Relaxed crystal structures

Li2Fe2O5 (C2/m), relaxed in r2SCAN+U:
{"group": "C2/m", "cell": {"a": 5.33, "b": 13.971, "c": 5.104, "beta": 114.31}, "sites": [["Fe", "4g", 0, 0.1008, 0], ["Fe", "4h", 0, 0.2027, 0.5], ["Li", "4g", 0, 0.3075, 0], ["Li", "2b", 0, 0.5, 0], ["Li", "2c", 0, 0, 0.5], ["O", "4i", 0.2117, 0, 0.217], ["O", "8j", 0.2181, 0.2005, 0.2612], ["O", "8j", 0.2946, 0.3944, 0.2139]]}

Li3Fe2O5 (C2/m), relaxed in r2SCAN+U:
{"group": "C2/m", "cell": {"a": 5.21, "b": 14.184, "c": 5.185, "beta": 113.91}, "sites": [["Fe", "4g", 0, 0.0992, 0], ["Fe", "4h", 0, 0.2011, 0.5], ["Li", "4g", 0, 0.3027, 0], ["Li", "2b", 0, 0.5, 0], ["Li", "2c", 0, 0, 0.5], ["Li", "4h", 0, 0.4066, 0.5], ["O", "4i", 0.2496, 0, 0.226], ["O", "8j", 0.2528, 0.2023, 0.2698], ["O", "8j", 0.2889, 0.3909, 0.2451]]}
